Relaxed crystal structures

Hg2GeTe4 (I-42m), relaxed in r2SCAN+rVV10:
{"group": "I-42m", "cell": {"a": 6.979, "c": 9.452}, "sites": [["Hg", "4c", 0, 0.5, 0], ["Ge", "2a", 0, 0, 0], ["Te", "8i", 0.2197, 0.2197, 0.1553]]}

PbHg3Te4 (I-42m), relaxed in r2SCAN+rVV10:
{"group": "I-42m", "cell": {"a": 6.724, "c": 13.347}, "sites": [["Hg", "4d", 0, 0.5, 0.25], ["Hg", "2b", 0, 0, 0.5], ["Pb", "2a", 0, 0, 0], ["Te", "8i", 0.2683, 0.2683, 0.1333]]}

Fr2HgGeTe4 (I-42m), relaxed in r2SCAN+rVV10:
{"group": "I-42m", "cell": {"a": 9.157, "c": 7.516}, "sites": [["Fr", "4c", 0, 0.5, 0], ["Hg", "2a", 0, 0, 0], ["Ge", "2b", 0, 0, 0.5], ["Te", "8i", 0.1553, 0.1553, 0.2762]]}
